Relaxed crystal structures

Mg6NiO8 (Fm-3m), relaxed in HSE06:
{"group": "Fm-3m", "cell": {"a": 8.321}, "sites": [["Mg", "24d", 0, 0.25, 0.25], ["Ni", "4a", 0, 0, 0], ["O", "8c", 0.25, 0.25, 0.25], ["O", "24e", 0.2258, 0, 0]]}

Mg6PdO8 (Fm-3m), relaxed in HSE06:
{"group": "Fm-3m", "cell": {"a": 8.422}, "sites": [["Mg", "24d", 0, 0.25, 0.25], ["Pd", "4a", 0, 0, 0], ["O", "8c", 0.25, 0.25, 0.25], ["O", "24e", 0.2357, 0, 0]]}

Ni6SiO8 (Fm-3m), relaxed in HSE06:
{"group": "Fm-3m", "cell": {"a": 8.268}, "sites": [["Ni", "24d", 0, 0.25, 0.25], ["Si", "4a", 0, 0, 0], ["O", "8c", 0.25, 0.25, 0.25], ["O", "24e", 0.2172, 0, 0]]}
